Relaxed structures: Fm-3m TiN(100) on R-3m Sr3P2O8(01-12)

9 cells of TiN(100) on 2 of Sr3P2O8(01-12), with [02-1] along [20-2-1]; the film is strained by +1.4% and −4.5% in the plane and +0.8% along its normal. The learned potential PET-MAD placed the film on the substrate, for up to three pairs of terminations. DFT then relaxed up to 6 Å on each side of the interface, with the rest of the substrate held and the rest of the film rigid, and the same atoms of each slab alone.

The interface (54 N, 80 O, 20 P, 30 Sr and 54 Ti atoms), relaxed in r2SCAN+rVV10:
238
Lattice="5.3633 7.2728 0 -5.3633 7.2728 0 0 0 48" pbc="T T F"
O -2.681 3.683 7.208
O 2.682 3.683 7.208
Sr -0.002 3.048 7.695
Sr -0.002 10.321 7.695
O -2.674 6.2 7.816
O 2.69 6.2 7.816
P -2.68 4.766 8.299
P 2.684 4.766 8.299
O -3.987 8.826 9.142
O -1.377 8.825 9.143
O 1.377 8.826 9.142
O 3.987 8.825 9.143
O -1.406 4.541 9.215
O 1.408 4.545 9.212
O -1.406 11.813 9.215
O 1.408 11.817 9.212
Sr 0.002 6.704 9.317
Sr 0.002 13.977 9.317
P -2.682 8.65 9.95
P 2.681 8.65 9.95
O -2.681 7.269 10.632
O 2.682 7.269 10.632
Sr 0.001 2.969 10.99
Sr 0.001 10.242 10.99
O -2.683 9.742 11.067
O 2.68 9.742 11.067
O -0.001 5.543 11.53
O -0.001 12.815 11.53
Sr -2.681 5.032 11.601
Sr 2.683 5.032 11.601
O 0 0.746 11.957
O 0 8.019 11.957
P 0 6.643 12.622
P 0 13.916 12.622
O -1.258 3.477 13.309
O 1.258 3.477 13.309
O -1.258 10.749 13.309
O 1.258 10.749 13.309
Sr -2.682 8.613 13.406
Sr 2.682 8.613 13.406
O -4.105 6.476 13.503
O -1.258 6.476 13.503
O 1.258 6.476 13.503
O 4.105 6.476 13.503
P 0 3.31 14.191
P 0 10.583 14.191
O 0 1.927 14.841
O 0 9.199 14.841
Sr -2.682 4.933 15.138
Sr 2.682 4.933 15.138
O 0 4.404 15.281
O 0 11.677 15.281
O -2.682 7.526 15.735
O 2.682 7.526 15.735
Sr 0 6.997 15.878
Sr 0 14.27 15.878
O -2.682 10.004 16.174
O 2.682 10.004 16.174
P -2.682 8.621 16.825
P 2.682 8.621 16.825
O -3.939 5.454 17.512
O -1.424 5.454 17.512
O 1.424 5.454 17.512
O 3.939 5.454 17.512
Sr 0 3.318 17.609
Sr 0 10.59 17.609
O -3.939 8.454 17.706
O -1.424 8.454 17.706
O 1.424 8.454 17.706
O 3.939 8.454 17.706
P -2.682 5.287 18.393
P 2.682 5.288 18.393
O -2.682 3.904 19.044
O 2.682 3.904 19.044
Sr 0 6.911 19.34
Sr 0 14.183 19.34
O -2.682 6.382 19.483
O 2.682 6.382 19.483
O 0 2.231 19.937
O 0 9.504 19.937
Sr -2.682 8.975 20.08
Sr 2.682 8.975 20.08
O 0 4.709 20.377
O 0 11.982 20.377
P 0 3.325 21.028
P 0 10.598 21.028
O -4.105 7.432 21.715
O -1.258 7.432 21.715
O 1.258 7.432 21.715
O 4.105 7.432 21.715
Sr -2.682 5.295 21.812
Sr 2.682 5.295 21.812
O -1.258 3.158 21.909
O 1.258 3.159 21.909
O -1.258 10.431 21.909
O 1.258 10.431 21.909
P 0.003 7.267 22.592
P 0 14.536 22.593
O 0.015 13.145 23.225
O -0.007 5.885 23.253
Sr -2.695 8.848 23.597
O 0.012 1.069 23.712
O 0.011 8.361 23.69
Sr 2.666 8.843 23.65
O -2.728 4.131 24.138
O 2.626 4.137 24.135
Sr -0.021 3.667 24.222
Sr -0.049 10.968 24.176
O 2.767 6.619 24.524
O -2.617 6.616 24.612
P 2.699 5.255 25.224
P -2.682 5.216 25.256
O -1.371 9.396 25.84
Sr -0.206 7.135 25.907
O -1.396 2.17 25.973
O -1.363 12.326 26.014
Sr -0.054 14.46 26.004
O -1.398 4.99 26.073
O 1.401 5.148 26.053
O 1.372 12.353 26.05
O 1.562 8.817 26.231
O -3.865 9.213 26.164
P -2.493 9.167 26.913
P 2.874 9.062 27.025
Sr 0.118 10.793 27.447
Sr 0.201 3.629 27.539
O -2.226 7.805 27.542
O 3.481 7.863 27.782
O -2.455 10.362 27.891
O 2.541 10.227 27.977
N 1.117 4.087 30.001
N 3.532 5.697 30.035
N -0.627 6.525 30.035
N -4.793 7.325 30.007
N -0.035 10.558 29.974
N -1.172 2.499 30.081
N -3.017 4.92 30.089
Ti 3.816 7.734 30.066
N 1.742 8.133 30.077
Ti 2.14 10.141 30.131
Ti -2.181 10.935 30.113
Ti 1.457 6.122 30.232
Ti -2.701 6.94 30.179
N -2.418 8.931 30.207
Ti 0.869 2.027 30.311
Ti -0.969 4.55 30.325
Ti -0.33 8.523 30.254
Ti 0.259 12.612 30.251
Ti 3.538 5.712 32.244
N 1.451 6.12 32.209
N -2.721 6.922 32.21
N 3.844 7.725 32.175
N -0.317 8.542 32.223
N 2.049 10.16 32.203
Ti -0.036 10.563 32.221
N -2.114 10.967 32.187
N 0.257 12.582 32.211
N 0.857 2.072 32.258
Ti -1.239 2.467 32.26
Ti 1.181 4.089 32.258
N -0.926 4.499 32.264
Ti -3.033 4.898 32.274
Ti -0.637 6.531 32.288
Ti -4.811 7.324 32.273
Ti 1.777 8.147 32.253
Ti -2.403 8.949 32.297
Ti 0.868 2.074 34.334
Ti -0.934 4.503 34.328
Ti 1.467 6.115 34.316
Ti -2.71 6.924 34.337
Ti 3.834 7.731 34.319
Ti -0.336 8.545 34.325
Ti 2.06 10.153 34.314
Ti -2.125 10.967 34.32
Ti 0.264 12.578 34.312
N -1.223 2.478 34.389
N 1.157 4.096 34.387
N -3.016 4.903 34.392
N 3.544 5.714 34.377
N -0.625 6.525 34.394
N -4.803 7.326 34.386
N 1.755 8.134 34.381
N -2.415 8.945 34.403
N -0.031 10.561 34.375
N 0.862 2.075 36.469
Ti -1.225 2.48 36.501
Ti 1.159 4.096 36.501
N -0.925 4.5 36.469
Ti -3.013 4.905 36.501
Ti 3.542 5.713 36.501
N 1.458 6.116 36.469
Ti -0.629 6.521 36.501
N -2.713 6.924 36.469
Ti -4.8 7.329 36.501
N 3.842 7.732 36.469
Ti 1.755 8.137 36.501
N -0.33 8.54 36.469
Ti -2.417 8.945 36.501
N 2.054 10.156 36.469
Ti -0.033 10.561 36.501
N -2.117 10.964 36.469
N 0.266 12.58 36.469
Ti 0.859 2.074 38.589
N -1.226 2.478 38.611
N 1.158 4.094 38.611
Ti -0.929 4.498 38.589
N -3.013 4.902 38.611
N 3.542 5.71 38.611
Ti 1.454 6.114 38.589
N -0.63 6.518 38.611
Ti -2.717 6.922 38.589
N -4.801 7.326 38.611
Ti 3.838 7.731 38.589
N 1.754 8.135 38.611
Ti -0.333 8.539 38.589
N -2.417 8.943 38.611
Ti 2.05 10.155 38.589
N -0.034 10.559 38.611
Ti -2.121 10.963 38.589
Ti 0.263 12.579 38.589
Ti -1.225 2.478 40.607
Ti 1.159 4.094 40.607
Ti -3.012 4.902 40.607
Ti 3.543 5.71 40.607
Ti -0.629 6.518 40.607
Ti -4.8 7.326 40.607
Ti 1.755 8.134 40.607
Ti -2.416 8.942 40.607
Ti -0.033 10.558 40.607
N 0.862 2.075 40.809
N -0.926 4.499 40.809
N 1.458 6.115 40.809
N -2.714 6.923 40.809
N 3.841 7.731 40.809
N -0.33 8.539 40.809
N 2.053 10.156 40.809
N -2.118 10.964 40.809
N 0.266 12.58 40.809

The strained slab of Fm-3m TiN(100) alone (54 N and 54 Ti atoms), relaxed in r2SCAN+rVV10:
108
Lattice="5.3633 7.2728 0 -5.3633 7.2728 0 0 0 24" pbc="T T F"
N -1.214 2.49 6.625
N 1.169 4.106 6.625
N -3.002 4.914 6.625
N 3.553 5.722 6.625
N -0.619 6.53 6.625
N -4.79 7.338 6.625
N 1.765 8.147 6.625
N -2.406 8.955 6.625
N -0.022 10.571 6.625
Ti 0.871 2.086 6.814
Ti -0.916 4.51 6.814
Ti 1.467 6.127 6.815
Ti -2.704 6.935 6.815
Ti 3.851 7.743 6.814
Ti -0.321 8.551 6.814
Ti 2.063 10.167 6.814
Ti -2.108 10.975 6.814
Ti 0.275 12.591 6.814
N 0.872 2.086 8.799
N -0.916 4.51 8.799
N 1.468 6.126 8.799
N -2.704 6.935 8.8
N 3.851 7.743 8.799
N -0.32 8.551 8.799
N 2.064 10.167 8.799
N -2.108 10.975 8.799
N 0.276 12.591 8.799
Ti -1.214 2.49 8.852
Ti 1.17 4.106 8.852
Ti -3.002 4.914 8.852
Ti 3.554 5.723 8.852
Ti -0.618 6.531 8.851
Ti -4.79 7.339 8.851
Ti 1.765 8.147 8.851
Ti -2.406 8.955 8.852
Ti -0.022 10.571 8.852
Ti 0.872 2.086 10.9
Ti -0.916 4.511 10.9
Ti 1.468 6.127 10.9
Ti -2.703 6.935 10.9
Ti 3.851 7.743 10.9
Ti -0.32 8.551 10.9
Ti 2.064 10.167 10.9
Ti -2.108 10.975 10.9
Ti 0.276 12.591 10.9
N -1.214 2.49 10.971
N 1.17 4.107 10.971
N -3.002 4.915 10.971
N 3.554 5.723 10.971
N -0.618 6.531 10.971
N -4.789 7.339 10.971
N 1.766 8.147 10.971
N -2.406 8.955 10.971
N -0.022 10.571 10.971
N 0.873 2.086 13.05
N -0.915 4.51 13.05
N 1.469 6.127 13.05
N -2.703 6.935 13.05
N 3.852 7.743 13.05
N -0.319 8.551 13.05
N 2.065 10.167 13.05
N -2.107 10.975 13.05
N 0.277 12.591 13.05
Ti -1.214 2.491 13.081
Ti 1.169 4.107 13.081
Ti -3.002 4.915 13.081
Ti 3.553 5.723 13.081
Ti -0.618 6.531 13.081
Ti -4.79 7.34 13.081
Ti 1.765 8.148 13.081
Ti -2.406 8.956 13.081
Ti -0.022 10.572 13.081
Ti 0.869 2.085 15.17
N -1.215 2.489 15.191
N 1.169 4.105 15.191
Ti -0.919 4.509 15.17
N -3.003 4.913 15.191
N 3.552 5.721 15.191
Ti 1.465 6.125 15.17
N -0.619 6.529 15.191
Ti -2.706 6.933 15.17
N -4.791 7.337 15.191
Ti 3.849 7.741 15.17
N 1.764 8.145 15.191
Ti -0.323 8.549 15.17
N -2.407 8.953 15.191
Ti 2.061 10.166 15.17
N -0.023 10.569 15.191
Ti -2.111 10.974 15.17
Ti 0.273 12.59 15.17
Ti -1.214 2.488 17.188
Ti 1.17 4.104 17.188
Ti -3.002 4.912 17.188
Ti 3.553 5.721 17.188
Ti -0.618 6.529 17.188
Ti -4.79 7.337 17.188
Ti 1.766 8.145 17.188
Ti -2.406 8.953 17.188
Ti -0.022 10.569 17.188
N 0.872 2.086 17.39
N -0.916 4.51 17.39
N 1.468 6.126 17.39
N -2.704 6.934 17.39
N 3.852 7.742 17.39
N -0.32 8.55 17.39
N 2.064 10.166 17.39
N -2.107 10.974 17.39
N 0.276 12.591 17.39
